Relaxed point defects in PdPt4 (R-3m)

Each is one defect in a periodic cell, named by the atoms that it adds and removes. Nearby atoms may have rearranged, and its site needn't be the most stable one. Unless it was free, the lattice is the bulk crystal's, which may come from another functional.

One interstitial C atom (CPd14Pt56), relaxed in r2SCAN with the lattice free:
71
Lattice="-6.9444 -2.4056 0 5.5555 -4.8112 0 -16.6665 3.2075 22.9154" pbc="T T T"
Pd -2.776 -3.21 1.127
Pd -1.395 -5.585 1.164
Pd 1.411 -5.601 1.152
Pd -5.523 -3.219 1.164
Pd 0.005 -3.236 1.152
Pd 2.756 -3.2 1.152
Pd -1.41 -0.827 1.164
Pt -5.555 -4.819 3.44
Pt -2.78 -4.809 3.43
Pt 0.006 -4.813 3.44
Pt -4.158 -2.407 3.43
Pt -1.389 -2.415 3.43
Pt -2.779 0.001 3.44
Pt -6.943 -2.408 3.475
Pt -6.944 -4.019 5.742
Pt -4.169 -4.007 5.737
Pt -1.389 -4.019 5.737
Pt -8.337 -1.602 5.742
Pt -5.547 -1.604 5.742
Pt -2.769 -1.605 5.737
Pt -11.109 -1.606 5.753
Pt -6.945 -5.615 8.03
Pt -8.332 -3.209 8.027
Pt -5.554 -3.211 8.027
Pt -2.776 -3.21 8.022
Pt -9.719 -0.803 8.03
Pt -6.942 -0.805 8.027
Pt -4.164 -0.807 8.03
Pt -8.332 -4.814 10.311
Pt -12.498 -2.407 10.314
Pt -9.722 -2.409 10.314
Pt -6.943 -2.408 10.31
Pt -4.165 -2.409 10.311
Pt -11.108 -0.003 10.314
Pt -8.331 -0.002 10.311
Pt -9.721 -4.013 12.598
Pt -6.944 -4.011 12.595
Pt -13.887 -1.605 12.598
Pt -11.109 -1.606 12.599
Pt -8.33 -1.606 12.595
Pt -5.553 -1.608 12.595
Pt -9.719 0.799 12.598
Pt -13.888 -3.208 14.879
Pt -11.11 -3.21 14.881
Pt -8.333 -3.212 14.879
Pt -15.276 -0.805 14.887
Pt -12.498 -0.804 14.881
Pt -9.72 -0.805 14.881
Pt -11.107 1.6 14.879
Pt -15.283 -2.41 17.172
Pt -12.505 -2.411 17.167
Pt -9.715 -2.413 17.167
Pt -6.943 -2.408 17.156
Pt -16.663 0.004 17.172
Pt -13.882 -0.008 17.172
Pt -11.108 0.004 17.167
Pt -11.109 -1.606 19.434
Pt -15.272 -4.015 19.469
Pt -16.662 -1.6 19.478
Pt -13.894 -1.608 19.478
Pt -18.058 0.798 19.469
Pt -15.272 0.794 19.478
Pt -12.497 0.804 19.469
Pd -16.642 -3.188 21.745
Pd -12.529 -0.796 21.745
Pd -16.657 1.57 21.745
Pd -20.808 -0.815 21.757
Pd -18.057 -0.779 21.757
Pd -15.276 -0.805 21.782
Pd -19.463 1.586 21.757
C -16.665 3.205 22.912
